Relaxed point defects in NSrF2NaCa (P3m1)

Each is one defect in a periodic cell, named by the atoms that it adds and removes. Nearby atoms may have rearranged, and its site needn't be the most stable one. Unless it was free, the lattice is the bulk crystal's, which may come from another functional.

One F vacancy (Ca9F17N9Na9Sr9, charge -1), loosely relaxed in r2SCAN:
53
Lattice="5.3677 -3.099 -8.4437 0 6.1981 -8.4437 5.3677 3.099 8.4437" pbc="T T T"
N 5.368 3.102 -16.874
F 5.33 0.91 -13.743
F 3.46 4.148 -13.746
Na 5.368 3.107 -12.459
Ca 5.393 1.013 -9.698
Ca 7.164 4.132 -9.691
Ca 3.58 4.156 -9.69
N 5.38 3.099 -8.471
N 7.157 6.189 -8.463
Sr 3.578 2.067 -7.055
Sr 5.379 -1.027 -7.021
Sr 7.158 2.061 -7.012
Sr 1.787 5.153 -7.025
Sr 5.363 5.16 -7.014
Sr 8.955 5.156 -7.022
F 1.787 1.031 -5.291
F 5.292 1.125 -5.296
F 9.028 1.127 -5.302
F 3.623 4.014 -5.292
F 7.16 4.127 -5.28
F 5.498 7.249 -5.303
Na 3.559 0.011 -4.059
Na 1.789 3.071 -4.059
Na 7.155 0.001 -4.025
Na 5.356 3.085 -4.044
Na 8.968 3.088 -4.046
Na 3.581 6.182 -4.027
Na 7.162 6.217 -4.045
F 7.164 2.078 -2.869
F 5.389 5.153 -2.863
F 8.942 5.156 -2.864
F 1.791 -1.006 -2.819
F 3.56 2.047 -2.82
F 0.024 2.051 -2.822
F 5.19 -0.927 -2.737
F 1.795 4.95 -2.742
Ca 5.353 1.026 -1.253
Ca 8.969 1.024 -1.252
Ca 3.563 4.113 -1.258
Ca 7.161 4.119 -1.282
Ca 1.79 1.033 -1.22
Ca 5.372 7.257 -1.248
N 3.582 0.006 0.012
N 1.798 3.101 0.01
N 5.364 3.097 -0.035
N 8.952 3.101 -0.032
N 3.575 6.192 -0.026
N 7.161 6.187 -0.047
Sr 3.573 2.069 1.44
Sr 7.159 2.076 1.382
Sr 5.376 5.167 1.392
Na 5.39 3.108 4.385
F 3.764 2.18 5.707

One N vacancy (Ca9F18N8Na9Sr9, charge +3), relaxed in r2SCAN:
53
Lattice="5.3677 -3.099 -8.4437 0 6.1981 -8.4437 5.3677 3.099 8.4437" pbc="T T T"
F 5.365 1.104 -13.772
F 3.634 4.099 -13.774
F 7.102 4.106 -13.761
Na 5.368 3.102 -12.439
Ca 5.367 1.026 -9.71
Ca 3.57 4.137 -9.703
Ca 7.16 4.134 -9.708
N 5.367 3.098 -8.443
Sr 3.571 2.069 -7.033
Sr 7.158 2.066 -7.03
Sr 5.362 5.171 -7.035
Sr 5.367 -0.882 -6.9
Sr 1.913 5.095 -6.905
Sr 8.813 5.09 -6.9
F 1.814 1.048 -5.279
F 5.363 1.027 -5.322
F 8.912 1.05 -5.277
F 3.567 4.137 -5.323
F 7.156 4.134 -5.322
F 5.366 7.196 -5.279
Na 3.58 -0.019 -4.05
Na 7.151 -0.017 -4.051
Na 5.365 3.1 -4.06
Na 3.562 6.204 -4.052
Na 1.768 3.111 -4.05
Na 8.964 3.112 -4.049
Na 7.176 6.209 -4.049
F 5.369 -0.998 -2.807
F 3.603 2.079 -2.819
F 7.139 2.078 -2.818
F 5.368 5.141 -2.821
F 1.818 5.151 -2.807
F 8.919 5.151 -2.807
Ca 2.001 1.158 -1.397
Ca 8.738 1.152 -1.395
Ca 5.365 6.987 -1.399
Ca 5.369 1.046 -1.237
Ca 3.588 4.126 -1.239
Ca 7.148 4.126 -1.239
N 3.486 0.011 -0.005
N 7.244 0.007 -0.006
N 1.749 3.023 -0.005
N 8.985 3.022 -0.005
N 5.365 3.104 -0.004
N 3.625 6.27 -0.006
N 7.101 6.273 -0.005
Sr 3.583 2.071 1.463
Sr 7.153 2.069 1.458
Sr 5.365 5.162 1.464
Na 5.367 3.097 4.388
F 3.659 2.11 5.679
F 7.083 2.115 5.686
F 5.371 5.082 5.681

One N vacancy (Ca9F18N8Na9Sr9, charge +1), loosely relaxed in r2SCAN:
53
Lattice="5.3677 -3.099 -8.4437 0 6.1981 -8.4437 5.3677 3.099 8.4437" pbc="T T T"
F 5.366 1.036 -13.736
F 3.579 4.13 -13.74
F 7.153 4.132 -13.729
Na 5.365 3.101 -12.496
F 5.367 -0.99 -11.281
F 8.923 5.15 -11.28
F 1.818 5.152 -11.276
Ca 5.367 1.031 -9.702
Ca 3.572 4.136 -9.698
Ca 7.158 4.135 -9.701
N 5.364 3.102 -8.446
Sr 5.375 -0.979 -7.003
Sr 3.582 2.068 -7.032
Sr 7.152 2.066 -7.029
Sr 1.835 5.144 -6.993
Sr 8.897 5.139 -6.998
Sr 5.371 5.163 -7.031
F 1.797 1.037 -5.277
F 5.366 1.02 -5.289
F 8.931 1.038 -5.273
F 3.572 4.134 -5.284
F 7.164 4.133 -5.288
F 5.364 7.218 -5.277
Na 3.58 -0.022 -4.047
Na 7.151 -0.022 -4.048
Na 1.769 3.113 -4.045
Na 5.366 3.1 -4.036
Na 8.963 3.115 -4.047
Na 3.561 6.205 -4.044
Na 7.177 6.208 -4.047
F 5.369 -1.026 -2.822
F 3.565 2.055 -2.817
F 7.171 2.061 -2.819
F 1.793 5.169 -2.822
F 5.372 5.187 -2.816
F 8.942 5.167 -2.82
Ca 1.882 1.09 -1.291
Ca 8.85 1.088 -1.301
Ca 5.364 7.127 -1.29
Ca 5.368 1.034 -1.24
Ca 3.573 4.135 -1.234
Ca 7.153 4.135 -1.235
N 3.547 0.009 0.001
N 7.189 0.01 -0.003
N 1.777 3.071 -0.006
N 5.365 3.1 -0.014
N 8.954 3.067 -0.004
N 3.599 6.225 -0.002
N 7.132 6.227 0.003
Sr 3.576 2.075 1.447
Sr 7.149 2.07 1.442
Sr 5.364 5.156 1.446
Na 5.365 3.096 4.435

One N vacancy (Ca9F18N8Na9Sr9, charge +2, atomic moments summing to 0.3 μB), loosely relaxed in r2SCAN:
53
Lattice="5.3677 -3.099 -8.4437 0 6.1981 -8.4437 5.3677 3.099 8.4437" pbc="T T T"
F 3.603 4.117 -13.75
F 5.365 1.065 -13.747
F 7.127 4.119 -13.746
Na 5.366 3.101 -12.469
Ca 5.366 1.036 -9.704
Ca 3.577 4.133 -9.701
Ca 7.154 4.132 -9.703
N 5.366 3.101 -8.439
Sr 5.367 -0.956 -6.963
Sr 3.576 2.067 -7.032
Sr 7.157 2.067 -7.03
Sr 1.855 5.128 -6.957
Sr 8.879 5.128 -6.959
Sr 5.366 5.17 -7.032
F 1.802 1.041 -5.277
F 5.365 1.006 -5.317
F 8.925 1.041 -5.275
F 3.556 4.143 -5.312
F 7.176 4.143 -5.317
F 5.365 7.212 -5.276
Na 3.578 -0.025 -4.048
Na 7.155 -0.025 -4.048
Na 1.766 3.111 -4.047
Na 5.365 3.101 -4.048
Na 8.967 3.113 -4.048
Na 3.557 6.211 -4.047
Na 7.178 6.212 -4.047
F 5.368 -1.015 -2.816
F 3.571 2.058 -2.811
F 7.165 2.063 -2.811
F 1.802 5.161 -2.816
F 5.371 5.18 -2.811
F 8.933 5.161 -2.816
Ca 1.936 1.121 -1.338
Ca 8.798 1.12 -1.341
Ca 5.365 7.063 -1.337
Ca 5.366 1.035 -1.232
Ca 3.574 4.135 -1.232
Ca 7.156 4.134 -1.234
N 3.512 0.007 -0.002
N 7.219 0.007 -0.004
N 1.761 3.045 -0.005
N 8.971 3.043 -0.004
N 5.366 3.103 -0.015
N 3.612 6.251 -0.004
N 7.118 6.252 -0.001
Sr 7.148 2.071 1.449
Sr 3.588 2.072 1.451
Sr 5.366 5.156 1.453
Na 5.367 3.098 4.405
F 3.612 2.085 5.647
F 7.129 2.086 5.648
F 5.369 5.134 5.646

One Ca vacancy (Ca8F18N9Na9Sr9, charge -2), relaxed in r2SCAN:
53
Lattice="5.3677 -3.099 -8.4437 0 6.1981 -8.4437 5.3677 3.099 8.4437" pbc="T T T"
F 5.367 1.037 -13.711
F 3.575 4.135 -13.712
F 7.157 4.132 -13.67
Na 5.451 3.139 -12.378
F 3.598 2.073 -11.305
Ca 5.386 1.091 -9.678
Ca 3.641 4.118 -9.68
N 5.201 3.004 -8.326
Sr 7.161 2.146 -7.127
Sr 5.441 5.129 -7.127
Sr 8.879 5.128 -7.124
Sr 5.352 -1.028 -7.037
Sr 3.537 2.036 -6.999
Sr 1.789 5.146 -7.037
F 5.36 1.034 -5.276
F 8.942 1.033 -5.274
F 3.574 4.128 -5.273
F 7.153 4.131 -5.257
F 5.362 7.231 -5.27
F 1.783 1.035 -5.173
Na 3.544 0.02 -4.052
Na 1.79 3.061 -4.052
Na 5.344 3.085 -4.067
Na 8.967 3.086 -4.066
Na 7.156 6.223 -4.067
Na 7.156 -0.09 -3.935
Na 3.503 6.244 -3.937
F 5.172 -0.913 -2.921
F 3.569 2.061 -2.863
F 7.159 2.052 -2.862
F 1.792 4.936 -2.918
F 5.358 5.171 -2.861
Ca 1.789 1.033 -1.235
Ca 5.408 0.987 -1.236
Ca 8.907 0.987 -1.236
Ca 7.158 4.131 -1.247
Ca 3.561 4.189 -1.234
Ca 5.31 7.217 -1.236
N 0.006 0.004 0
N 3.57 0.003 0.001
N 1.788 3.091 0.004
N 5.365 3.098 -0.043
N 8.949 3.097 -0.038
N 7.158 6.205 -0.043
N 7.157 0.192 0.11
N 3.743 6.104 0.112
Sr 3.601 2.075 1.403
Sr 7.161 2.111 1.444
Sr 5.414 5.138 1.446
Na 5.399 3.117 4.392
F 3.777 2.183 5.529
F 7.16 2.077 5.581
F 5.378 5.162 5.582

One Ca vacancy (Ca8F18N9Na9Sr9, charge -1, atomic moments summing to 0.7 μB), loosely relaxed in r2SCAN:
53
Lattice="5.3677 -3.099 -8.4437 0 6.1981 -8.4437 5.3677 3.099 8.4437" pbc="T T T"
F 5.352 1.018 -13.731
F 3.568 4.132 -13.735
F 7.157 4.13 -13.673
Na 5.463 3.145 -12.352
F 3.598 2.083 -11.288
Ca 5.388 1.068 -9.677
Ca 3.642 4.128 -9.695
N 3.594 6.186 -8.453
N 0.016 6.192 -8.445
N 5.218 2.988 -8.321
Sr 7.141 2.07 -7.074
Sr 5.45 5.125 -7.114
Sr 8.928 5.179 -7.075
Sr 5.353 -1.029 -7.047
Sr 3.527 2.043 -7.001
Sr 1.809 5.157 -7.025
F 5.361 1.04 -5.296
F 8.95 1.052 -5.291
F 3.575 4.117 -5.283
F 7.171 4.119 -5.273
F 5.374 7.237 -5.281
F 1.742 1.059 -5.226
Na 3.535 0.027 -4.052
Na 1.78 3.064 -4.054
Na 5.349 3.092 -4.071
Na 7.155 6.217 -4.073
Na 8.964 3.089 -4.04
Na 7.158 -0.114 -3.903
Na 3.509 6.238 -3.935
F 5.161 -0.911 -2.904
F 1.802 4.927 -2.901
F 5.357 5.175 -2.855
F 7.152 2.043 -2.845
F 0.018 2.06 -2.84
F 3.563 2.072 -2.85
Ca 3.542 4.11 -1.278
Ca 7.144 4.141 -1.256
Ca 5.369 7.272 -1.283
Ca 1.8 1.027 -1.228
Ca 5.4 0.984 -1.247
Ca 8.928 1.003 -1.236
N 1.801 3.083 0.002
N 5.342 3.125 -0.033
N 8.932 3.109 -0.032
N 7.125 6.214 -0.036
N 7.179 0.191 0.113
N 3.708 6.124 0.062
Sr 3.598 2.05 1.414
Sr 7.154 2.12 1.442
Sr 5.381 5.161 1.433
Na 5.392 3.127 4.392
F 3.791 2.176 5.546
F 7.147 2.079 5.594

One interstitial F atom (Ca9F19N9Na9Sr9, charge -1), loosely relaxed in r2SCAN:
55
Lattice="5.3677 -3.099 -8.4437 0 6.1981 -8.4437 5.3677 3.099 8.4437" pbc="T T T"
F 5.359 3.106 -14.117
Na 5.379 3.073 -12.099
Ca 5.369 0.99 -9.67
Ca 3.543 4.156 -9.669
Ca 7.192 4.154 -9.666
N 3.585 0.006 -8.459
N 1.794 3.106 -8.456
N 5.364 3.099 -8.488
N 8.94 3.1 -8.455
Sr 5.368 -1.079 -6.982
Sr 3.572 2.064 -7.035
Sr 7.156 2.068 -7.036
Sr 1.746 5.197 -6.978
Sr 5.366 5.17 -7.038
Sr 8.985 5.195 -6.984
F 1.778 1.029 -5.289
F 8.949 1.03 -5.293
F 5.364 1.052 -5.287
F 3.597 4.118 -5.287
F 7.134 4.12 -5.288
F 5.365 7.239 -5.295
Na 3.524 0.011 -4.064
Na 7.213 0.01 -4.065
Na 1.782 3.035 -4.063
Na 8.96 3.041 -4.066
Na 3.632 6.235 -4.065
Na 7.114 6.238 -4.066
Na 5.368 3.097 -4.047
F 3.569 2.051 -2.888
F 7.172 2.057 -2.891
F 5.376 5.183 -2.889
F 5.376 -0.992 -2.842
F 1.846 5.134 -2.842
F 8.903 5.133 -2.837
Ca 1.771 1.023 -1.26
Ca 5.367 1.015 -1.287
Ca 8.959 1.025 -1.261
Ca 3.56 4.147 -1.284
Ca 7.167 4.142 -1.276
Ca 5.366 7.252 -1.258
N 5.359 3.097 -0.138
N 3.579 0 -0.016
N 7.152 -0.002 -0.016
N 1.788 3.104 -0.015
Sr 3.607 2.083 1.365
Sr 7.124 2.091 1.356
Sr 5.372 5.128 1.359
F 2.207 1.26 3.204
F 8.522 1.272 3.199
F 5.373 6.758 3.206
Na 5.367 3.097 4.398
F 3.601 2.078 5.649
F 5.369 5.138 5.649
F 7.137 2.077 5.651
N 5.365 3.103 8.303

One interstitial N atom (Ca9F18N10Na9Sr9, charge +1, atomic moments summing to 1.3 μB), loosely relaxed in r2SCAN:
55
Lattice="5.3677 -3.099 -8.4437 0 6.1981 -8.4437 5.3677 3.099 8.4437" pbc="T T T"
F 5.312 1.065 -13.786
F 3.603 4.109 -13.777
F 7.173 4.106 -13.705
Na 5.363 3.11 -12.5
F 3.629 2.088 -11.277
F 1.87 5.136 -11.275
F 7.142 2.101 -11.24
F 5.389 5.14 -11.21
Ca 5.43 1.053 -9.674
Ca 7.12 3.985 -9.7
Ca 3.583 4.097 -9.656
N 3.63 -0.034 -8.489
N 8.94 3.115 -8.461
N 5.383 3.067 -8.396
N 3.595 6.17 -8.395
N 6.778 5.951 -8.118
Sr 9.005 5.152 -7.06
Sr 5.427 -1.038 -7.025
Sr 3.568 1.995 -7.03
Sr 7.19 2.046 -6.974
Sr 1.751 5.14 -7.031
Sr 5.122 4.984 -6.787
F 1.817 0.922 -5.344
F 5.383 1.001 -5.259
F 9.004 1.029 -5.275
F 7.168 4.141 -5.297
F 5.416 7.183 -5.298
F 3.481 4.037 -5.191
Na 3.622 -0.069 -4.053
Na 8.959 3.178 -4.109
Na 7.189 6.18 -4.058
Na 5.423 3.035 -4.004
Na 1.824 3.07 -4.037
Na 3.581 6.224 -3.999
Na 7.249 0.015 -3.949
F 0.147 2.114 -2.903
F 7.26 2.181 -2.921
F 3.634 1.976 -2.8
F 5.368 5.127 -2.847
Ca 9.301 1.197 -1.463
Ca 5.254 1.021 -1.256
Ca 7.187 4.097 -1.282
Ca 5.38 7.224 -1.279
Ca 1.876 1.018 -1.228
Ca 3.619 4.116 -1.231
N 7.512 0.156 -0.619
N 0.027 0.008 -0.04
N 5.416 3.035 -0.016
N 1.84 3.095 -0.006
N 7.165 6.168 -0.003
Sr 7.208 2.066 1.387
Sr 5.379 5.141 1.399
Sr 3.613 2.048 1.463
Na 5.477 3.015 4.336
F 3.774 2.044 5.518

One interstitial N atom (Ca9F18N10Na9Sr9, charge +3), loosely relaxed in r2SCAN:
55
Lattice="5.3677 -3.099 -8.4437 0 6.1981 -8.4437 5.3677 3.099 8.4437" pbc="T T T"
F 5.365 1.061 -13.781
F 3.624 4.116 -13.753
F 7.106 4.12 -13.756
Na 5.365 3.078 -12.463
Ca 5.376 1.036 -9.681
Ca 3.582 4.148 -9.718
Ca 7.142 4.139 -9.721
N 3.619 -0.066 -8.395
N 7.128 -0.047 -8.389
N 5.359 3.082 -8.422
N 7.218 6.194 -8.441
N 5.377 -2.582 -8.173
Sr 3.544 2.126 -7.006
Sr 7.162 2.144 -6.988
Sr 1.86 5.143 -6.954
Sr 8.879 5.139 -6.95
Sr 5.356 5.177 -7.018
Sr 5.362 -0.709 -6.693
F 8.923 1.047 -5.278
F 1.807 1.057 -5.285
F 3.507 4.163 -5.341
F 7.215 4.166 -5.341
F 5.373 7.186 -5.262
F 5.368 1.219 -5.226
Na 3.474 6.187 -4.087
Na 7.241 6.181 -4.075
Na 3.522 0.008 -3.997
Na 7.211 0.014 -3.984
Na 1.759 3.111 -4.046
Na 5.377 3.105 -4.037
Na 8.992 3.105 -4.037
F 7.188 8.221 -2.852
F 5.371 -0.992 -2.82
F 3.552 2.087 -2.775
F 7.203 2.089 -2.781
F 5.377 4.998 -2.848
F 1.79 5.119 -2.801
F 8.952 5.116 -2.789
F 3.564 8.201 -2.85
Ca 5.36 6.854 -1.519
Ca 1.957 1.126 -1.337
Ca 8.78 1.124 -1.328
Ca 3.592 4.068 -1.26
Ca 5.374 1.008 -1.225
Ca 7.162 4.08 -1.249
N 5.36 8.876 -0.457
N 3.517 0.009 -0.007
N 5.38 3.099 -0.009
N 3.614 6.237 -0.045
N 7.104 6.257 -0.042
Sr 3.612 2.052 1.488
Sr 7.139 2.051 1.492
Sr 5.361 5.149 1.451
Na 5.364 3.06 4.44
F 5.366 5.098 5.714

One interstitial N atom (Ca9F18N10Na9Sr9, charge -1), loosely relaxed in r2SCAN:
55
Lattice="5.3677 -3.099 -8.4437 0 6.1981 -8.4437 5.3677 3.099 8.4437" pbc="T T T"
F 3.544 4.15 -13.752
F 5.373 1.024 -13.67
F 7.173 4.129 -13.671
Na 5.38 3.095 -12.519
F 3.561 2.13 -11.304
F 5.313 5.145 -11.303
F 1.836 5.14 -11.211
Ca 5.363 0.986 -9.702
Ca 7.192 4.163 -9.699
Ca 3.612 4.112 -9.629
N 5.406 3.075 -8.453
N 1.855 3.028 -8.378
N 3.669 6.175 -8.379
N 0.492 5.916 -8.051
Sr 5.329 -1.13 -7.132
Sr 9.007 5.25 -7.135
Sr 3.639 2.002 -7.018
Sr 7.17 2.059 -7.024
Sr 5.456 5.147 -7.021
Sr 2.033 5.024 -6.779
F 5.359 0.944 -5.306
F 8.924 1.039 -5.258
F 7.225 4.174 -5.305
F 1.787 1.018 -5.223
F 5.386 7.225 -5.23
F 3.716 4.057 -5.131
Na 7.066 -0.05 -4.102
Na 8.938 3.207 -4.103
Na 3.572 -0.035 -4.046
Na 1.783 3.052 -3.98
Na 5.377 3.093 -4.011
Na 3.625 6.213 -3.976
Na 7.178 6.226 -4.043
F 8.733 -1.075 -2.961
F 10.647 2.269 -2.965
F 7.059 2.113 -2.93
F 1.831 5.138 -2.852
F 3.574 1.997 -2.819
F 5.423 5.204 -2.813
Ca 8.689 1.186 -1.435
Ca 5.288 1.047 -1.227
Ca 3.568 4.133 -1.222
Ca 7.111 4.194 -1.23
Ca 1.811 0.936 -1.147
Ca 5.464 7.267 -1.146
N 10.341 0.231 -0.528
N 7.077 0.052 -0.056
N 8.868 3.145 -0.051
N 1.786 3.084 0.001
N 5.326 3.128 0.017
N 3.591 6.208 -0.003
Sr 7.122 2.086 1.405
Sr 3.554 2.048 1.464
Sr 5.369 5.2 1.467
Na 5.282 3.15 4.55

One interstitial N atom (Ca9F18N10Na9Sr9, charge -3), loosely relaxed in r2SCAN:
55
Lattice="5.3677 -3.099 -8.4437 0 6.1981 -8.4437 5.3677 3.099 8.4437" pbc="T T T"
F 7.098 3.894 -13.745
F 3.579 4.053 -13.749
Na 5.361 2.818 -12.547
F 5.385 4.969 -11.379
F 3.586 2.036 -11.205
Ca 3.578 4.031 -9.775
Ca 7.166 4.016 -9.68
Ca 5.43 1.003 -9.62
N 3.581 6.114 -8.619
N 5.342 3.05 -8.48
Sr 8.952 5.246 -7.163
Sr 1.832 5.133 -7.141
Sr 5.331 5.132 -7.143
Sr 5.42 -1.041 -6.992
Sr 3.574 2.045 -7.024
Sr 7.291 2.13 -6.716
F 8.923 3.819 -5.395
F 1.955 0.947 -5.252
F 5.194 0.954 -5.257
F 0.686 4.124 -5.272
F 3.569 4.051 -5.286
F 6.438 4.116 -5.268
F 5.437 6.995 -5.309
Na 7.179 5.897 -4.114
Na 3.588 6.02 -4.073
Na 7.275 -0.268 -4.049
Na 3.579 -0.16 -4.028
Na 1.925 2.988 -3.974
Na 5.223 2.972 -3.969
Na 8.957 2.567 -3.796
F 7.155 8.06 -2.94
F 3.573 1.969 -2.815
F 3.585 7.896 -2.767
F 0.16 2.107 -2.706
F 7.007 2.114 -2.709
F 1.853 5.082 -2.745
F 5.314 5.075 -2.736
Ca 1.811 1.045 -1.262
Ca 5.352 1.046 -1.263
Ca 8.951 1.029 -1.247
Ca 7.1 4.097 -1.173
Ca 5.366 7.119 -1.245
Ca 3.574 4.14 -1.097
N 7.134 -0.013 -0.094
N 1.777 3.044 0.018
N 5.375 3.048 0.012
N 8.952 3.028 0.023
N 3.584 6.195 -0.016
N 7.18 6.153 -0.035
Sr 7.112 2.063 1.441
Sr 3.583 2.061 1.502
Sr 5.24 5.215 1.725
N 3.583 3.861 3.142
Na 5.286 2.845 4.379
N 5.396 3.088 8.347

One interstitial N atom (Ca9F18N10Na9Sr9, charge +2, atomic moments summing to 0.6 μB), loosely relaxed in r2SCAN:
55
Lattice="5.3677 -3.099 -8.4437 0 6.1981 -8.4437 5.3677 3.099 8.4437" pbc="T T T"
F 5.305 1.062 -13.797
F 3.595 4.105 -13.788
F 7.177 4.094 -13.715
Na 5.355 3.109 -12.513
F 3.646 2.078 -11.259
F 1.867 5.148 -11.271
F 7.139 2.08 -11.249
F 5.418 5.155 -11.201
Ca 7.158 3.94 -9.774
Ca 5.454 1.035 -9.706
Ca 3.579 4.106 -9.676
N 8.935 3.125 -8.481
N 1.82 3.068 -8.432
N 5.41 3.111 -8.411
N 3.615 6.173 -8.396
N 6.747 5.95 -8.153
Sr 5.438 -1.037 -7.007
Sr 3.556 2.005 -7.001
Sr 7.205 2.041 -6.973
Sr 1.74 5.137 -7.021
Sr 9.013 5.135 -7.039
Sr 5.1 4.994 -6.749
F 1.818 0.937 -5.345
F 5.377 1.013 -5.28
F 9.007 1.032 -5.275
F 7.164 4.145 -5.306
F 5.425 7.178 -5.309
F 3.47 4.019 -5.213
Na 3.634 -0.066 -4.052
Na 8.945 3.175 -4.101
Na 7.231 0.022 -3.984
Na 5.425 3.035 -4.006
Na 1.824 3.064 -4.045
Na 3.581 6.225 -4.003
Na 7.203 6.17 -4.039
F 0.157 2.129 -2.882
F 7.242 2.155 -2.895
F 3.633 1.982 -2.79
F 5.365 5.126 -2.839
Ca 9.321 1.179 -1.49
Ca 5.245 1.044 -1.287
Ca 7.182 4.099 -1.282
Ca 5.396 7.214 -1.279
Ca 1.881 1.018 -1.241
Ca 3.628 4.108 -1.237
N 7.54 0.166 -0.538
N 0.014 0.009 -0.046
N 5.424 3.024 -0.009
N 8.981 3.037 -0.046
N 1.827 3.093 -0.023
Sr 5.374 5.151 1.406
Sr 3.606 2.062 1.469
Sr 7.187 2.105 1.45
Na 5.46 3.015 4.344
F 3.717 2.056 5.555

One interstitial N atom (Ca9F18N10Na9Sr9, charge -2, atomic moments summing to 0.7 μB), loosely relaxed in r2SCAN:
55
Lattice="5.3677 -3.099 -8.4437 0 6.1981 -8.4437 5.3677 3.099 8.4437" pbc="T T T"
F 7.131 3.992 -13.717
F 3.573 4.053 -13.72
Na 5.403 2.933 -12.495
F 5.37 5.036 -11.334
Ca 5.42 0.983 -9.653
Ca 3.583 4.046 -9.74
Ca 7.177 4.034 -9.678
N 3.58 6.141 -8.565
N 5.354 3.028 -8.466
N 7.152 6.151 -8.461
Sr 1.822 5.112 -7.086
Sr 5.335 5.118 -7.09
Sr 5.392 -1.072 -7.009
Sr 3.574 2.016 -7.028
Sr 8.95 5.129 -7.032
Sr 7.251 2.064 -6.853
F 8.946 3.317 -5.606
F 1.914 0.948 -5.262
F 5.239 0.95 -5.266
F 3.579 4.065 -5.28
F 5.387 7.095 -5.273
F 0.557 4.214 -5.243
F 6.603 4.221 -5.247
Na 7.124 6.035 -4.051
Na 7.16 -0.166 -4.024
Na 3.579 -0.107 -4.025
Na 1.89 3.028 -4.014
Na 5.277 3.028 -4.019
Na 3.581 6.087 -4.037
Na 8.95 2.617 -3.72
F 7.162 8.136 -2.887
F 0.139 2.004 -2.754
F 3.586 2.005 -2.836
F 7.025 2.012 -2.75
F 1.835 5.099 -2.764
F 5.331 5.096 -2.762
F 8.955 5.126 -2.821
F 3.585 8.045 -2.753
Ca 1.792 1.016 -1.253
Ca 8.948 0.934 -1.212
Ca 5.37 1.014 -1.25
Ca 3.581 4.105 -1.168
Ca 7.106 4.081 -1.204
Ca 5.351 7.129 -1.231
N 3.577 6.157 -0.088
N 1.778 3.036 0.005
N 5.381 3.036 0.008
N 8.949 3.021 -0.024
N 7.179 6.133 -0.03
N 5.379 9.25 -0.022
Sr 7.138 2.028 1.432
Sr 3.579 2.043 1.472
Sr 5.281 5.164 1.591
N 3.578 3.811 3.146
Na 5.364 2.936 4.423

One interstitial Na atom (Ca9F18N9Na10Sr9, charge +1), loosely relaxed in r2SCAN:
55
Lattice="5.3677 -3.099 -8.4437 0 6.1981 -8.4437 5.3677 3.099 8.4437" pbc="T T T"
F 5.373 1.025 -13.72
F 3.578 4.139 -13.717
F 7.196 4.148 -13.632
Na 5.352 3.081 -12.48
F 8.963 5.167 -11.01
Ca 5.365 1.033 -9.711
Ca 3.579 4.125 -9.709
Ca 7.168 4.134 -9.663
N 5.378 3.103 -8.475
Sr 3.586 2.066 -7.069
Sr 7.153 2.069 -7.054
Sr 5.362 -1.029 -7.05
Sr 5.371 5.146 -7.049
Sr 1.801 5.154 -7.048
Sr 8.946 5.167 -7.012
F 1.857 1.07 -5.303
F 5.294 1.074 -5.306
F 3.577 4.048 -5.303
F 7.146 4.126 -5.276
F 8.917 0.986 -5.183
F 5.311 7.257 -5.188
Na 3.582 0.004 -4.062
Na 1.794 3.093 -4.062
Na 5.362 3.097 -4.063
Na 6.774 0.23 -3.983
Na 8.947 3.125 -4.037
Na 3.583 5.76 -3.984
Na 7.181 6.181 -4.038
F 1.841 -1.008 -2.857
F 5.334 -1.003 -2.858
F 0.052 2.08 -2.856
F 3.582 2.066 -2.861
F 7.111 2.091 -2.854
F 1.804 5.11 -2.853
F 5.365 5.111 -2.856
F 8.951 5.164 -2.858
Ca 1.782 1.025 -1.255
Ca 5.379 1.026 -1.262
Ca 3.582 4.142 -1.251
Ca 7.165 4.132 -1.27
Ca 8.953 1.024 -1.217
Ca 5.365 7.234 -1.225
N 0.017 0.003 0.008
N 3.583 -0.001 -0.042
N 7.142 0.009 0.003
N 1.788 3.097 -0.042
N 5.376 3.096 -0.04
N 8.947 3.091 -0.028
N 3.585 6.186 0.006
N 7.146 6.201 -0.024
Sr 3.582 2.067 1.22
Sr 7.177 2.07 1.399
Sr 5.379 5.161 1.398
Na 3.567 2.069 3.874
Na 5.75 3.307 4.466

One interstitial Sr atom (Ca9F18N9Na9Sr10, charge +2), loosely relaxed in r2SCAN:
55
Lattice="5.3677 -3.099 -8.4437 0 6.1981 -8.4437 5.3677 3.099 8.4437" pbc="T T T"
N 5.375 3.095 -16.827
F 3.576 4.06 -13.725
F 7.212 4.096 -13.4
Na 5.229 3.03 -12.451
F 6.882 1.906 -11.302
F 5.349 -1.02 -11.168
F 3.579 2.042 -11.169
Ca 6.942 4.256 -9.669
Ca 5.33 1.011 -9.631
Ca 3.577 4.166 -9.557
N 7.168 0.004 -8.379
N 1.786 3.116 -8.386
N 5.364 3.114 -8.382
N 7.143 6.195 -8.383
N 3.577 0.002 -8.317
N 3.572 6.197 -8.105
Sr 7.2 2.104 -7.103
Sr 8.947 5.102 -7.115
Sr 1.612 5.067 -6.953
Sr 5.542 5.07 -6.955
Sr 5.37 -1.032 -6.925
Sr 3.575 2.066 -6.922
Na 3.569 6.197 -5.714
F 1.72 1.072 -5.276
F 5.428 1.068 -5.278
F 8.939 1.157 -5.306
F 7.259 4.076 -5.303
F 10.623 4.077 -5.301
F 3.569 4.202 -4.961
F 5.3 7.198 -4.97
Na 3.578 -0.002 -3.98
Na 7.15 0.157 -4.006
Na 1.662 3.016 -4.007
Na 5.49 3.017 -4.008
Na 8.943 3.102 -4.001
Na 7.293 6.133 -4.008
Sr 3.576 6.198 -3.124
F 8.951 -0.716 -2.862
F 5.645 5.01 -2.864
F 1.879 -0.98 -2.71
F 5.277 -0.978 -2.708
F 3.583 1.962 -2.711
F 7.177 2.081 -2.724
Ca 8.947 1.074 -1.188
Ca 3.57 3.884 -1.235
Ca 7.194 4.114 -1.187
Ca 5.574 7.359 -1.229
Ca 1.812 1.024 -1.102
Ca 5.336 1.02 -1.107
N 3.573 6.19 -0.527
N 5.349 3.102 0.057
Sr 5.323 5.202 1.334
Sr 7.154 2.071 1.519
Sr 3.58 2.258 1.488
Na 5.375 3.255 4.436
